Relaxed surfaces of Fe (Im-3m)

Miller indices refer to the conventional cell with roughly a = 2.9 Å. A slab's termination, or an adsorbate's site, needn't be the most stable one. Unless it was free, the lattice is the bulk crystal's, which may come from another functional.

A (110) slab (Fe8, net moment 21.7 μB), relaxed in r2SCAN:
8
Lattice="2.4822 0 0 -0.8274 2.3403 0 0 0 28.3271" pbc="T T F"
Fe 0 0 7.107
Fe 0.827 1.17 9.098
Fe 0 0 11.124
Fe 0.827 1.17 13.151
Fe 0 0 15.176
Fe 0.827 1.17 17.203
Fe 0 0 19.229
Fe 0.827 1.17 21.22

A (310) slab (Fe14, net moment 38.4 μB), relaxed in r2SCAN:
14
Lattice="2.8662 0 0 -1.4331 4.5319 0 0 0 25.923" pbc="T T F"
Fe 0 0.087 7.171
Fe 0 2.724 7.93
Fe 1.433 0.908 8.889
Fe 1.433 3.611 9.78
Fe 0 1.814 10.707
Fe 0 4.528 11.6
Fe 1.433 2.722 12.515
Fe 0 0.904 13.408
Fe 0 3.629 14.323
Fe 1.433 1.812 15.216
Fe 0 0.015 16.143
Fe 0 2.717 17.034
Fe 1.433 0.902 17.993
Fe 1.433 3.539 18.752

A (211) slab (Fe13, net moment 35.4 μB), relaxed in r2SCAN:
13
Lattice="2.4822 0 0 0 4.0535 0 0 0 28.1816" pbc="T T F"
Fe 2.288 0 7.146
Fe 0.864 2.027 8.21
Fe 1.648 0 9.426
Fe 0.013 2.027 10.593
Fe 0.836 0 11.759
Fe 1.663 2.027 12.922
Fe 0 0 14.091
Fe 0.819 2.027 15.26
Fe 1.646 0 16.423
Fe 2.47 2.027 17.589
Fe 0.834 0 18.756
Fe 1.618 2.027 19.972
Fe 0.195 0 21.036

A (411) slab (Fe16, net moment 44.6 μB), relaxed in r2SCAN:
16
Lattice="4.0535 0 0 -2.0267 4.2994 0 0 0 24.2737" pbc="T T F"
Fe 0 0.242 7.115
Fe 2.027 1.994 7.769
Fe 0 3.812 8.327
Fe 0 1.448 9.11
Fe 2.027 3.358 9.761
Fe 2.027 0.958 10.444
Fe 0 2.871 11.125
Fe 0 0.476 11.8
Fe 2.027 2.39 12.474
Fe 0 4.294 13.149
Fe 0 1.908 13.83
Fe 2.027 3.808 14.513
Fe 2.027 1.418 15.164
Fe 0 3.354 15.946
Fe 0 0.872 16.504
Fe 2.027 2.624 17.159

A (431) slab (Fe19, net moment 52.3 μB), relaxed in r2SCAN:
19
Lattice="2.4822 0 0 0.8274 8.438 0 0 0 24.2581" pbc="T T F"
Fe 2.314 0.046 7.181
Fe 1.641 6.225 7.676
Fe 2.465 3.905 8.169
Fe 0.869 1.647 8.751
Fe 2.454 7.803 9.354
Fe 0.815 5.516 9.877
Fe 1.674 3.253 10.421
Fe 2.487 0.981 11.019
Fe 1.634 7.131 11.586
Fe 2.482 4.868 12.129
Fe 0.849 2.605 12.672
Fe 1.65 0.318 13.239
Fe 0.809 6.483 13.837
Fe 1.668 4.22 14.381
Fe 2.51 1.933 14.904
Fe 1.613 8.089 15.507
Fe 2.5 5.832 16.089
Fe 0.842 3.511 16.582
Fe 1.823 1.252 17.077

A (210) slab (Fe32, net moment 88.2 μB), relaxed in r2SCAN:
32
Lattice="2.8662 0 0 0 12.8182 0 0 0 24.3946" pbc="T T F"
Fe 0 0.084 7.222
Fe 1.433 10.948 7.738
Fe 1.433 4.573 7.831
Fe 0 2.596 8.323
Fe 0 8.986 8.335
Fe 1.433 0.675 9.029
Fe 1.433 7.043 8.958
Fe 0 11.543 9.637
Fe 0 5.131 9.655
Fe 1.433 9.602 10.239
Fe 1.433 3.205 10.285
Fe 0 1.295 10.943
Fe 0 7.679 10.89
Fe 1.433 5.772 11.587
Fe 1.433 12.175 11.553
Fe 0 3.856 12.223
Fe 0 10.244 12.171
Fe 1.433 1.925 12.842
Fe 1.433 8.328 12.808
Fe 0 6.421 13.504
Fe 0 12.805 13.452
Fe 1.433 10.895 14.109
Fe 1.433 4.498 14.156
Fe 0 8.969 14.739
Fe 0 2.557 14.758
Fe 1.433 0.607 15.365
Fe 1.433 7.057 15.437
Fe 0 5.114 16.06
Fe 0 11.504 16.071
Fe 1.433 9.527 16.563
Fe 1.433 3.152 16.656
Fe 0 1.198 17.172

A (210) slab (Fe16, net moment 44 μB), relaxed in r2SCAN:
16
Lattice="2.8662 0 0 0 6.4091 0 0 0 23.7536" pbc="T T F"
Fe 0 0.064 7.203
Fe 1.433 4.525 7.721
Fe 0 2.552 8.313
Fe 1.433 0.652 9.019
Fe 0 5.119 9.639
Fe 1.433 3.198 10.254
Fe 0 1.283 10.933
Fe 1.433 5.769 11.566
Fe 0 3.845 12.187
Fe 1.433 1.921 12.821
Fe 0 0.007 13.499
Fe 1.433 4.494 14.115
Fe 0 2.553 14.735
Fe 1.433 0.653 15.44
Fe 0 5.088 16.033
Fe 1.433 3.141 16.551

A (431) slab (Fe38, net moment 104.6 μB), relaxed in r2SCAN:
38
Lattice="2.4822 0 0 -0.8274 16.8759 0 0 0 24.8202" pbc="T T F"
Fe 2.355 0.078 7.197
Fe 1.507 6.195 7.741
Fe -0.008 14.689 7.673
Fe -0.019 3.927 8.194
Fe 0.813 12.371 8.221
Fe 1.629 10.045 8.705
Fe 0.875 1.672 8.777
Fe 0.034 7.793 9.31
Fe 0.814 16.265 9.359
Fe 0.803 5.522 9.916
Fe 1.644 13.966 9.876
Fe -0.021 11.666 10.401
Fe 1.678 3.266 10.463
Fe 0.024 0.998 11.035
Fe 0.828 9.402 10.971
Fe 1.647 7.14 11.59
Fe -0.006 15.577 11.578
Fe 0.796 13.288 12.109
Fe 0.013 4.878 12.167
Fe 0.858 2.615 12.711
Fe 1.642 11.024 12.653
Fe 1.661 0.325 13.242
Fe 0.008 8.763 13.23
Fe 0.827 6.501 13.85
Fe 1.631 14.905 13.786
Fe 1.676 4.236 14.419
Fe -0.023 12.637 14.358
Fe 0.011 1.937 14.945
Fe 0.852 10.38 14.904
Fe 1.621 8.109 15.51
Fe 0.013 16.513 15.461
Fe 0.779 14.23 16.043
Fe 0.026 5.857 16.115
Fe 0.842 3.532 16.599
Fe 1.674 11.976 16.626
Fe 1.662 1.213 17.147
Fe 0.148 9.707 17.08
Fe -0.7 15.824 17.623
